Relaxed surfaces of Ba6NaNbB6O18 (R-3)

Miller indices refer to the conventional cell with roughly a = 12.7 Å, c = 9.5 Å. A slab's termination, or an adsorbate's site, needn't be the most stable one. Unless it was free, the lattice is the bulk crystal's, which may come from another functional.

A (3-2-12) slab (24 B, 24 Ba, 4 Na, 4 Nb and 72 O atoms), relaxed in r2SCAN+rVV10 with the first 54 atoms held:
128
Lattice="9.7107 0 0 -3.4352 14.5959 0 0 0 28.081" pbc="T T F"
Ba 6.568 0.686 11.762
B -1.631 9.234 11.932
O 4.73 2.847 11.974
O 7.031 3.498 11.964
O 3.769 9.686 12.146
O -1.985 10.541 12.126
Ba 5.31 11.897 12.168
O 2.548 12.62 12.257
B -2.958 14.533 12.402
Nb 3.138 1.782 12.473
B 5.798 3.627 12.544
Ba 3.171 5.452 12.452
Na 1.42 9.08 12.473
Ba -0.331 12.708 12.494
O 0.292 5.54 12.689
Ba 7.24 6.263 12.778
O 4.826 7.619 12.82
O -0.928 8.474 12.8
O 8.955 0.066 12.981
O 1.545 0.717 12.972
B 4.471 8.927 13.014
Ba -0.292 2.878 13.184
B 2.421 11.869 13.393
O 5.471 4.519 13.503
O 4.205 0.685 13.728
O 1.325 11.165 13.751
O 2.673 3.062 13.91
O 5.022 9.583 14.171
O 6.371 1.479 14.33
O 3.49 11.96 14.353
O 2.225 8.126 14.578
B 5.275 0.776 14.688
Ba -1.723 9.766 14.897
B 3.225 3.718 15.067
O 6.15 11.927 15.109
O -1.259 12.578 15.1
O 8.624 4.171 15.281
O 2.87 5.025 15.261
Ba 0.455 6.381 15.303
O 7.403 7.105 15.392
B 1.897 9.018 15.537
Na 6.275 3.564 15.608
Ba 4.524 7.192 15.629
Nb 4.558 10.862 15.608
Ba 4.591 14.533 15.587
B -2.492 12.707 15.679
O 5.147 0.024 15.824
Ba 2.385 0.748 15.913
O 3.927 2.958 15.935
O -0.03 2.104 15.955
B -0.384 3.411 16.149
O 0.664 9.147 16.117
O 2.965 9.798 16.107
Ba 1.128 11.958 16.319
O -1.184 6.104 7.949
O 6.359 12.84 8.073
O 6.847 8.572 8.251
O 5.58 4.434 8.497
O 6.349 1.575 8.703
Ba 1.465 6.284 8.681
B 5.573 12.128 8.723
B 6.827 0.426 8.836
O 2.729 0.464 8.862
O -0.104 8.451 8.932
Ba 3.753 2.812 9.011
Nb 7.899 7.359 9.118
O 2.215 9.022 9.103
O 1.16 3.657 9.178
O 3.844 13.915 9.236
Na 0.562 0.141 9.336
Ba 7.968 3.92 9.307
B 5.27 5.451 9.32
Ba -1.604 10.767 9.318
O 5.029 11.256 9.479
B 0.94 9.131 9.578
O 3.982 5.734 9.731
Ba 2.339 11.649 9.767
B -0.136 14.344 9.825
O 6.322 6.245 9.864
O 0.146 13.01 9.859
Ba 4.645 8.373 10.009
B 0.961 2.846 10.243
O -0.135 2.089 10.498
O 0.576 10.072 10.513
O -0.697 6.154 10.602
O 7.47 8.626 10.817
O 3.7 0.505 11.041
O 2.025 2.818 11.229
O 1.485 6.955 11.159
O -2.66 13.659 11.415
B 0.356 6.263 11.517
B 7.34 6.381 16.564
O -2.791 13.582 16.666
O 6.211 5.69 16.922
O 5.67 9.827 16.852
O 3.996 12.139 17.04
O 0.225 4.018 17.264
O -1.318 6.491 17.479
O 7.12 2.573 17.568
O -1.88 10.556 17.583
B 6.735 9.799 17.838
Ba 3.051 4.271 18.072
O 1.373 6.4 18.217
O 4.115 14.23 18.222
Ba 5.357 0.996 18.314
B 4.396 12.896 18.256
O 3.713 6.911 18.35
B 6.756 3.514 18.503
O 2.667 1.389 18.602
Na -2.577 12.503 18.745
Ba -0.411 1.877 18.763
B 2.426 7.194 18.761
Ba -0.273 8.725 18.774
O 0.416 13.326 18.845
O 6.535 8.988 18.903
O 5.481 3.622 18.978
Nb -0.203 5.285 18.963
O 7.8 4.194 19.149
Ba 3.943 9.832 19.07
B 0.869 12.219 19.245
O 4.966 12.181 19.219
B 2.123 0.517 19.358
Ba 6.231 6.361 19.4
O 1.347 11.07 19.378
O 2.115 8.21 19.584
O 0.849 4.073 19.83
O -2.099 14.401 20.008
O -0.831 6.541 20.132

A (11-20) slab (12 B, 12 Ba, 2 Na, 2 Nb and 36 O atoms), relaxed in r2SCAN+rVV10 with the first 22 atoms held:
64
Lattice="7.9892 0 0 3.8138 8.7672 0 0 0 28.5136" pbc="T T F"
O 1.974 0.835 12.266
O 9.295 5.861 12.257
O 5.657 5.873 12.526
O 1.87 3.184 12.659
B 9.631 7.204 12.653
O 8.589 8.073 12.828
O 10.923 7.456 12.955
B 1.536 1.84 13.054
Ba 7.334 3.997 13.684
O 4.977 2.694 14.245
Ba 6.201 7.965 14.228
O 0.925 1.69 14.269
Ba 3.514 5.186 14.286
Ba 6.557 0.387 14.83
B 4.366 2.544 15.46
O 6.782 5.694 15.559
O 9.116 5.077 15.686
O 4.032 1.2 15.855
B 8.074 5.947 15.86
O 4.058 7.278 15.988
O 3.927 3.549 16.248
O 8.41 7.29 16.257
O 10.973 7.02 7.937
Ba 6.789 0.894 8.164
Ba 4.24 4.701 8.615
O 0.989 1.169 9.121
B 10.328 6.953 9.118
O 3.387 0.813 9.379
B 2.245 1.537 9.417
O 6.112 3.068 9.552
O 9.96 5.657 9.593
O 2.427 2.94 9.861
O 9.929 8.013 9.88
O 4.968 6.392 10.284
Ba 7.406 7.193 10.521
B 7 3.043 10.596
O 7.929 4.114 10.724
Nb 9.81 4.365 11.048
Na 3.899 8.741 11.155
O 3.823 4.696 11.484
B 4.83 5.705 11.454
O 6.978 2.144 11.609
Ba 4.407 1.874 11.65
O 6.913 2.24 16.904
Ba 1.494 2.51 16.864
O 5.892 8.454 17.029
B 4.885 7.446 17.06
Na 5.817 4.41 17.359
Nb 4.08 0.019 17.466
O 5.961 0.27 17.789
B 6.891 1.341 17.918
Ba 10.299 5.958 17.992
O 4.747 6.759 18.23
O 7.776 5.138 18.633
O 3.475 1.444 18.652
O 7.745 7.494 18.92
O 7.778 1.316 18.961
B 3.657 2.846 19.097
O 2.514 3.571 19.134
O 4.913 3.214 19.393
B 7.376 6.198 19.395
Ba 5.475 8.449 19.899
Ba 7.102 3.489 20.35
O 6.731 6.131 20.577

A (3-2-12) slab (36 B, 36 Ba, 6 Na, 6 Nb and 108 O atoms), relaxed in r2SCAN+rVV10 with the first 64 atoms held:
192
Lattice="9.7107 0 0 -3.4352 14.5959 0 0 0 34.3517" pbc="T T F"
O 5.022 9.583 14.171
O 6.371 1.479 14.33
O 3.49 11.96 14.353
O 2.225 8.126 14.578
B 5.275 0.776 14.688
Ba -1.723 9.766 14.897
B 3.225 3.718 15.067
O 6.15 11.927 15.109
O -1.259 12.578 15.1
O 8.624 4.171 15.281
O 2.87 5.025 15.261
Ba 0.455 6.381 15.303
O 7.403 7.105 15.392
B 1.897 9.018 15.537
Na 6.275 3.564 15.608
Ba 4.524 7.192 15.629
Nb 4.558 10.862 15.608
Ba 4.591 14.533 15.587
B -2.492 12.707 15.679
O 5.147 0.024 15.824
Ba 2.385 0.748 15.913
O 3.927 2.958 15.935
O -0.03 2.104 15.955
B -0.384 3.411 16.149
O 0.664 9.147 16.117
O 2.965 9.798 16.107
Ba 1.128 11.958 16.319
B 7.276 6.353 16.528
O -2.82 13.599 16.638
O 6.18 5.65 16.886
O 5.625 9.765 16.864
O 4.093 12.142 17.046
O 0.167 4.067 17.306
O -1.365 6.444 17.488
O -1.92 10.559 17.466
O 7.08 2.61 17.713
B 6.695 9.856 17.824
Ba 3.133 4.251 18.033
O 1.295 6.411 18.244
O 3.596 7.063 18.235
B 4.645 12.798 18.203
Ba 5.31 0.866 18.439
O 0.333 13.251 18.417
O 4.29 14.105 18.396
O 2.548 1.589 18.527
B 6.753 3.502 18.673
Nb -0.297 5.347 18.743
Ba -0.264 9.017 18.723
Na -2.015 12.645 18.743
Ba -0.331 1.676 18.764
B 2.363 7.192 18.814
O 6.568 9.104 18.96
Ba 3.805 9.828 19.048
O 1.39 11.184 19.091
O 5.347 12.038 19.07
O 7.821 4.282 19.243
O 5.52 3.631 19.252
B 1.036 12.491 19.284
Ba 5.983 6.443 19.454
B 2.421 0.837 19.663
O 2.035 8.083 19.774
O 1.325 0.134 20.021
O 0.77 4.25 19.999
O -0.762 6.626 20.181
O -1.192 6.139 7.938
O 6.354 12.887 8.109
O 6.859 8.609 8.253
O 5.563 4.483 8.491
O 6.336 1.616 8.718
Ba 1.476 6.314 8.673
O 2.751 0.46 8.83
B 6.78 0.451 8.846
B 5.591 12.19 8.803
Ba 3.767 2.815 9.006
O -0.111 8.467 8.967
Nb 7.904 7.391 9.107
O 2.21 9.024 9.12
O 1.173 3.703 9.164
O 3.781 13.923 9.207
Na 0.569 0.189 9.325
Ba 7.955 3.924 9.272
B 5.26 5.498 9.316
Ba -1.58 10.839 9.339
B 0.942 9.149 9.607
O 5.084 11.311 9.576
O 3.977 5.794 9.729
B -0.126 14.341 9.8
O 6.323 6.284 9.862
Ba 2.399 11.657 9.891
O 0.153 13.01 9.857
Ba 4.659 8.444 9.962
B 0.969 2.891 10.229
O -0.131 2.142 10.482
O 0.579 10.078 10.545
O -0.716 6.149 10.618
O 7.429 8.659 10.856
O 3.693 0.52 11.013
O 2.03 2.855 11.215
O 1.45 6.974 11.173
O -2.697 13.692 11.371
B 0.337 6.265 11.529
Ba 6.569 0.731 11.836
O 4.724 2.867 11.924
O 7.031 3.464 11.93
B -1.664 9.265 11.947
O 3.854 9.769 12.084
O -1.958 10.616 12.156
O 2.609 12.703 12.281
Nb 3.148 1.785 12.438
Ba 3.141 5.501 12.411
Ba 5.429 11.883 12.354
B -2.978 14.571 12.361
B 5.8 3.655 12.496
Na 1.378 9.032 12.52
Ba -0.347 12.743 12.503
O 0.283 5.545 12.715
Ba 7.222 6.362 12.655
O 4.759 7.644 12.791
O -0.941 8.531 12.838
O 1.547 0.708 12.933
O 8.942 0.102 12.963
B 4.477 8.959 12.978
Ba -0.287 2.954 13.148
O 5.476 4.552 13.442
B 2.439 11.911 13.39
O 4.217 0.69 13.719
O 1.339 11.209 13.71
O 2.701 3.057 13.894
O 1.56 13.153 20.458
O 3.479 0.923 20.633
O 2.922 5 20.641
O -1.216 11.657 20.909
B 1.822 4.298 20.961
Ba 4.547 13.256 21.204
O 6.149 0.906 21.419
O 8.464 1.512 21.388
B -0.217 7.25 21.374
O 5.201 7.678 21.513
O -0.499 8.565 21.561
O 3.977 10.664 21.637
Ba 6.749 9.847 21.697
Ba 4.607 3.466 21.849
Na 2.882 7.177 21.831
Ba 1.119 10.708 21.941
B -1.54 12.554 21.856
Nb 1.112 14.424 21.913
B 7.238 1.638 21.991
Ba 8.542 4.327 21.997
O 1.652 3.507 22.071
O 6.218 5.593 22.195
O 0.406 6.44 22.267
B 5.924 6.944 22.405
O -2.771 12.746 22.422
O -0.464 13.342 22.428
Ba 1.126 0.883 22.516
B 3.924 9.944 22.822
O 6.957 2.517 22.98
O 2.231 13.355 23.137
O 2.811 9.235 23.179
O 4.002 1.093 23.338
O 6.542 7.55 23.496
O 4.977 10.06 23.733
O 3.681 6.131 23.806
O 4.391 14.067 23.87
B 3.291 13.318 24.123
Ba -0.399 7.765 24.39
O 4.108 3.2 24.495
Ba 1.862 4.552 24.46
O -2.063 9.925 24.49
B 4.386 1.868 24.552
O 0.283 10.415 24.623
B 3.318 7.06 24.745
O -0.823 4.898 24.775
Na 7.126 1.424 25.026
Ba 5.84 5.37 25.013
B -0.999 10.711 25.035
O 0.479 2.286 25.145
Ba 6.016 12.286 25.08
O 2.05 7.185 25.231
Nb 6.067 8.818 25.245
O 3.088 12.507 25.187
Ba 0.494 13.394 25.346
O 4.371 7.742 25.385
B 0.916 1.163 25.506
O 4.944 1.153 25.522
B 8.38 4.019 25.549
O -2.076 14.593 25.633
Ba 2.785 9.895 25.679
O -1.303 11.726 25.861
O 7.113 7.6 26.099
O 7.617 3.322 26.243
O 5.452 10.07 26.413
